Relaxed surfaces of Pr12Ni6Tl (Im-3)

Miller indices refer to the conventional cell with roughly a = 10.2 Å. A slab's termination, or an adsorbate's site, needn't be the most stable one. Unless it was free, the lattice is the bulk crystal's, which may come from another functional.

A (100) slab with H added as an adsorbate (1 H, 12 Ni, 24 Pr and 2 Tl atoms), relaxed in RPBE with the first 19 atoms held:
39
Lattice="10.2975 0 0 0 10.2975 0 0 0 24.6698" pbc="T T F"
Pr 0 1.776 6.73
Pr 0 8.522 6.73
Pr 1.981 5.149 6.803
Pr 8.317 5.149 6.803
Ni 5.149 0 7.262
Pr 3.307 1.945 8.422
Pr 6.99 1.945 8.422
Ni 0 3.881 8.399
Tl 5.149 5.149 8.44
Ni 0 6.417 8.399
Pr 3.307 8.352 8.422
Pr 6.99 8.352 8.422
Ni 1.255 0 8.717
Ni 9.043 0 8.717
Ni 5.149 0 9.71
Pr 1.956 5.149 10.45
Pr 8.342 5.149 10.45
Pr 0 1.934 10.523
Pr 0 8.364 10.523
Pr 5.14 3.232 11.595
Pr 5.155 7.101 11.645
Pr 3.167 0.007 11.722
Pr 7.128 0.012 11.72
Ni 10.295 5.152 12.461
Ni 3.893 5.128 13.426
Ni 6.399 5.137 13.413
Ni 5.162 1.195 13.626
Tl 10.279 0.007 13.728
Pr 1.835 3.195 13.748
Pr 1.874 7.09 13.733
Pr 8.446 7.093 13.73
Pr 8.426 3.19 13.762
Ni 5.061 8.968 13.8
Ni 10.287 5.184 14.895
Pr 5.121 3.161 15.43
Pr 5.16 6.841 15.449
Pr 3.246 0.025 15.463
Pr 6.981 0.019 15.456
H 5.114 1.003 16.698

A (100) slab with H added as an adsorbate (1 H, 12 Ni, 24 Pr and 2 Tl atoms), relaxed in RPBE with the first 19 atoms held:
39
Lattice="10.2975 0 0 0 10.2975 0 0 0 24.6698" pbc="T T F"
Pr 0 1.776 6.73
Pr 0 8.522 6.73
Pr 1.981 5.149 6.803
Pr 8.317 5.149 6.803
Ni 5.149 0 7.262
Pr 3.307 1.945 8.422
Pr 6.99 1.945 8.422
Ni 0 3.881 8.399
Tl 5.149 5.149 8.44
Ni 0 6.417 8.399
Pr 3.307 8.352 8.422
Pr 6.99 8.352 8.422
Ni 1.255 0 8.717
Ni 9.043 0 8.717
Ni 5.149 0 9.71
Pr 1.956 5.149 10.45
Pr 8.342 5.149 10.45
Pr 0 1.934 10.523
Pr 0 8.364 10.523
Pr 3.191 0 11.714
Pr 7.126 0 11.697
Pr 5.12 3.224 11.659
Pr 5.12 7.073 11.659
Ni 10.295 5.149 12.461
Ni 6.383 5.149 13.4
Ni 3.831 5.149 13.569
Tl 0.012 0 13.699
Pr 8.414 3.196 13.711
Pr 8.414 7.101 13.711
Ni 5.245 1.262 13.778
Pr 1.79 3.215 13.801
Pr 1.79 7.083 13.801
Ni 5.245 9.036 13.778
Ni 10.165 5.149 14.904
H 3.197 5.149 15.087
Pr 3.193 0 15.337
Pr 7.204 0 15.368
Pr 5.108 3.356 15.447
Pr 5.108 6.942 15.447

A (100) slab with H added as an adsorbate (1 H, 12 Ni, 24 Pr and 2 Tl atoms), relaxed in RPBE with the first 19 atoms held:
39
Lattice="10.2975 0 0 0 10.2975 0 0 0 24.6698" pbc="T T F"
Pr 0 1.776 6.73
Pr 0 8.522 6.73
Pr 1.981 5.149 6.803
Pr 8.317 5.149 6.803
Ni 5.149 0 7.262
Pr 3.307 1.945 8.422
Pr 6.99 1.945 8.422
Ni 0 3.881 8.399
Tl 5.149 5.149 8.44
Ni 0 6.417 8.399
Pr 3.307 8.352 8.422
Pr 6.99 8.352 8.422
Ni 1.255 0 8.717
Ni 9.043 0 8.717
Ni 5.149 0 9.71
Pr 1.956 5.149 10.45
Pr 8.342 5.149 10.45
Pr 0 1.934 10.523
Pr 0 8.364 10.523
Pr 5.149 3.226 11.637
Pr 5.149 7.071 11.637
Pr 3.19 0 11.727
Pr 7.107 0 11.727
Ni 0 5.149 12.456
Ni 3.905 5.149 13.489
Ni 6.393 5.149 13.489
Tl 0 0 13.721
Ni 5.149 1.289 13.729
Pr 1.858 3.192 13.738
Pr 8.439 3.192 13.738
Pr 1.858 7.106 13.738
Pr 8.439 7.106 13.738
Ni 5.149 9.008 13.729
Ni 0 5.149 14.886
Pr 3.309 0 15.454
Pr 6.988 0 15.454
Pr 5.149 3.346 15.467
Pr 5.149 6.952 15.467
H 5.149 0 16.939

A (100) slab with CO added as an adsorbate (1 C, 12 Ni, 1 O, 24 Pr and 2 Tl atoms), relaxed in RPBE with the first 19 atoms held:
40
Lattice="10.2975 0 0 0 10.2975 0 0 0 24.6698" pbc="T T F"
Pr 0 1.776 6.73
Pr 0 8.522 6.73
Pr 1.981 5.149 6.803
Pr 8.317 5.149 6.803
Ni 5.149 0 7.262
Pr 3.307 1.945 8.422
Pr 6.99 1.945 8.422
Ni 0 3.881 8.399
Tl 5.149 5.149 8.44
Ni 0 6.417 8.399
Pr 3.307 8.352 8.422
Pr 6.99 8.352 8.422
Ni 1.255 0 8.717
Ni 9.043 0 8.717
Ni 5.149 0 9.71
Pr 1.956 5.149 10.45
Pr 8.342 5.149 10.45
Pr 0 1.934 10.523
Pr 0 8.364 10.523
Pr 5.149 3.251 11.64
Pr 3.19 10.28 11.711
Pr 7.108 10.28 11.711
Pr 5.149 7.142 11.752
Ni 0 5.08 12.469
Ni 5.149 1.298 13.566
Ni 3.98 5.127 13.615
Ni 6.317 5.127 13.615
Tl 0 10.235 13.614
Pr 1.915 3.184 13.723
Pr 8.383 3.184 13.723
Pr 1.874 7.04 13.727
Pr 8.423 7.04 13.727
Ni 5.149 9.06 13.78
Ni 0 5.121 14.887
Pr 3.08 10.268 15.463
Pr 7.217 10.268 15.463
Pr 5.149 2.989 15.621
Pr 5.149 7.274 15.855
C 5.149 9.537 16.599
O 5.149 0.612 16.741

A (100) slab with CO added as an adsorbate (1 C, 12 Ni, 1 O, 24 Pr and 2 Tl atoms), relaxed in RPBE with the first 19 atoms held:
40
Lattice="10.2975 0 0 0 10.2975 0 0 0 24.6698" pbc="T T F"
Pr 0 1.776 6.73
Pr 0 8.522 6.73
Pr 1.981 5.149 6.803
Pr 8.317 5.149 6.803
Ni 5.149 0 7.262
Pr 3.307 1.945 8.422
Pr 6.99 1.945 8.422
Ni 0 3.881 8.399
Tl 5.149 5.149 8.44
Ni 0 6.417 8.399
Pr 3.307 8.352 8.422
Pr 6.99 8.352 8.422
Ni 1.255 0 8.717
Ni 9.043 0 8.717
Ni 5.149 0 9.71
Pr 1.956 5.149 10.45
Pr 8.342 5.149 10.45
Pr 0 1.934 10.523
Pr 0 8.364 10.523
Pr 3.234 10.295 11.642
Pr 5.161 3.244 11.711
Pr 5.152 7.035 11.708
Pr 7.127 10.291 11.734
Ni 0.033 5.139 12.605
Ni 3.617 5.139 13.544
Pr 1.865 7.341 13.545
Pr 1.855 2.948 13.559
Ni 6.313 5.145 13.609
Ni 5.104 1.245 13.75
Tl 10.198 10.289 13.708
Pr 8.463 3.273 13.8
Pr 8.467 7.025 13.802
Ni 5.098 9.036 13.757
Ni 1.001 5.15 14.936
C 2.859 5.139 15.33
Pr 7.127 0.001 15.358
Pr 3.196 10.294 15.363
Pr 4.993 3.356 15.532
Pr 4.996 6.925 15.533
O 3.527 5.144 16.487

A (100) slab (12 Ni, 24 Pr and 2 Tl atoms), relaxed in RPBE with the first 19 atoms held:
38
Lattice="10.2975 0 0 0 10.2975 0 0 0 24.6698" pbc="T T F"
Pr 0 1.776 6.73
Pr 0 8.522 6.73
Pr 1.981 5.149 6.803
Pr 8.317 5.149 6.803
Ni 5.149 0 7.262
Pr 3.307 1.945 8.422
Pr 6.99 1.945 8.422
Ni 0 3.881 8.399
Tl 5.149 5.149 8.44
Ni 0 6.417 8.399
Pr 3.307 8.352 8.422
Pr 6.99 8.352 8.422
Ni 1.255 0 8.717
Ni 9.043 0 8.717
Ni 5.149 0 9.71
Pr 1.956 5.149 10.45
Pr 8.342 5.149 10.45
Pr 0 1.934 10.523
Pr 0 8.364 10.523
Pr 5.142 3.214 11.647
Pr 5.147 7.085 11.646
Pr 3.186 10.296 11.708
Pr 7.111 10.293 11.707
Ni 10.296 5.149 12.454
Ni 3.9 5.15 13.469
Ni 6.4 5.15 13.469
Tl 0.003 0.001 13.731
Pr 1.841 3.208 13.745
Pr 8.448 3.203 13.737
Pr 1.842 7.09 13.746
Pr 8.449 7.096 13.736
Ni 5.156 1.274 13.764
Ni 5.156 9.024 13.764
Ni 10.275 5.15 14.895
Pr 3.175 -0.001 15.343
Pr 7.128 0 15.347
Pr 5.157 3.369 15.443
Pr 5.158 6.931 15.443
